Relaxed surfaces of Li3VO4 (Pmn21)

Miller indices refer to the conventional cell with roughly a = 6.3 Å, b = 5.4 Å, c = 4.9 Å. A slab's termination, or an adsorbate's site, needn't be the most stable one. Unless it was free, the lattice is the bulk crystal's, which may come from another functional.

A (010) slab (12 Li, 16 O and 4 V atoms), relaxed in r2SCAN:
32
Lattice="4.9232 0 0 0 6.2856 0 0 0 23.5685" pbc="T T F"
O 3.04 1.729 7.391
O 3.04 4.557 7.391
Li 4.908 1.577 7.456
Li 4.908 4.709 7.456
Li 2.519 0 8.135
O 0.749 3.143 8.124
V 2.481 3.143 8.148
O 0.543 0 8.36
O 2.996 3.143 9.798
V 0.012 0 10.006
O 3.232 0 10.018
Li 0.048 3.143 9.987
O 0.551 1.412 10.811
O 0.551 4.874 10.811
Li 2.519 1.597 10.864
Li 2.519 4.689 10.864
Li 0.058 1.546 12.705
Li 0.058 4.74 12.705
O 3.013 1.731 12.758
O 3.013 4.554 12.758
Li 2.51 0 13.582
O 0.77 3.143 13.55
V 2.474 3.143 13.563
O 0.534 0 13.771
O 3.005 3.143 15.208
V 0.019 0 15.42
O 3.21 0 15.445
Li 0.057 3.143 15.434
Li 2.447 1.566 16.113
Li 2.447 4.72 16.113
O 0.579 1.414 16.178
O 0.579 4.872 16.178

A (110) slab (18 Li, 24 O and 6 V atoms), relaxed in r2SCAN:
48
Lattice="4.9232 0 0 0 8.2947 0 0 0 26.1876" pbc="T T F"
O 0.581 7.812 7.448
Li 2.455 7.625 7.453
Li 4.917 6.038 7.738
O 3.035 5.856 7.821
O 0.591 2.172 8.412
Li 2.459 2.325 8.483
V 0.024 0.594 8.645
O 3.215 0.615 8.619
O 0.759 5.291 9.297
V 2.474 5.297 9.326
O 3.021 3.695 9.645
Li 0.051 3.525 9.684
O 0.531 0.034 10.197
Li 2.514 8.257 10.356
O 2.993 6.365 10.563
Li 0.053 6.496 10.713
Li 2.516 2.947 11.409
O 0.541 3.069 11.54
Li 0.052 1.173 11.703
O 3.007 1.091 11.872
Li 2.51 5.904 12.401
O 0.548 5.728 12.465
V 0.008 4.13 12.775
O 3.222 4.142 12.789
O 0.76 0.54 13.399
V 2.469 0.552 13.412
O 3.01 7.248 13.723
Li 0.048 7.072 13.787
O 0.546 3.59 14.315
Li 2.514 3.509 14.485
O 3.003 1.613 14.647
Li 0.055 1.735 14.779
Li 2.515 6.48 15.475
O 0.531 6.612 15.624
Li 0.052 4.72 15.832
O 2.992 4.647 15.991
O 0.559 0.986 16.542
Li 2.512 1.157 16.504
V 0.012 7.68 16.862
O 3.221 7.685 16.891
V 2.486 4.088 17.542
O 0.754 4.067 17.568
Li 4.92 2.357 17.705
O 3.053 2.51 17.776
Li 2.456 6.939 18.45
O 0.574 7.12 18.367
O 3.043 5.165 18.74
Li 4.917 5.352 18.735

A (120) slab (30 Li, 40 O and 10 V atoms), relaxed in r2SCAN:
80
Lattice="4.9232 0 0 0 13.6868 0 0 0 27.8179" pbc="T T F"
O 3.049 3.499 7.422
Li 4.921 3.715 7.41
Li 2.464 5.291 7.622
O 0.59 5.492 7.676
O 3.038 0.898 8.556
O 0.751 2.496 8.642
Li 4.908 0.794 8.672
V 2.481 2.498 8.678
V 0.028 6.157 9.14
O 3.22 6.184 9.118
O 0.595 7.731 9.405
Li 2.463 7.855 9.514
Li 4.905 11.574 9.943
Li 2.511 13.312 9.934
O 3.025 11.424 9.962
O 0.534 13.386 10.133
O 2.985 3.165 10.187
Li 0.049 3.254 10.358
O 0.531 5.149 10.448
Li 2.516 5.024 10.565
Li 0.051 8.633 11.027
O 3.02 8.817 11.04
O 0.755 10.435 11.209
V 2.472 10.44 11.226
V 0.008 0.358 11.643
O 3.227 0.365 11.66
O 0.547 1.973 11.807
Li 2.517 2.178 11.789
Li 0.054 5.782 12.224
O 3.007 5.653 12.36
Li 2.518 7.563 12.489
O 0.542 7.638 12.658
O 3 11.075 12.734
Li 0.051 11.143 12.915
O 0.55 13.075 12.947
Li 2.517 12.932 13.082
Li 0.049 2.868 13.48
O 3.011 3.05 13.464
O 0.761 4.661 13.646
V 2.471 4.669 13.66
V 0.009 8.272 14.158
O 3.223 8.279 14.172
Li 2.511 10.072 14.338
O 0.549 9.891 14.354
Li 0.056 0.008 14.736
Li 2.513 1.797 14.903
O 3.011 13.553 14.871
O 0.538 1.866 15.084
O 3.004 5.303 15.159
Li 0.056 5.377 15.329
O 0.546 7.288 15.458
Li 2.516 7.158 15.594
Li 0.055 10.763 16.029
O 3.008 10.967 16.011
O 0.765 12.576 16.158
V 2.469 12.582 16.175
V 0.011 2.5 16.592
O 3.217 2.505 16.609
O 0.559 4.124 16.778
Li 2.513 4.307 16.791
Li 0.055 7.917 17.253
O 2.992 7.792 17.37
Li 2.51 9.686 17.46
O 0.524 9.775 17.631
O 2.996 13.241 17.685
Li 2.444 1.366 17.874
O 0.564 1.517 17.856
Li 0.05 13.315 17.884
Li 0.001 5.085 18.304
O 3.056 5.209 18.413
O 0.759 6.757 18.7
V 2.49 6.784 18.678
V 0.019 10.443 19.14
Li 2.446 12.147 19.146
O 3.213 10.444 19.176
O 0.577 12.043 19.262
O 3.052 7.449 20.142
Li 0.003 7.649 20.196
Li 2.459 9.226 20.408
O 0.588 9.442 20.396
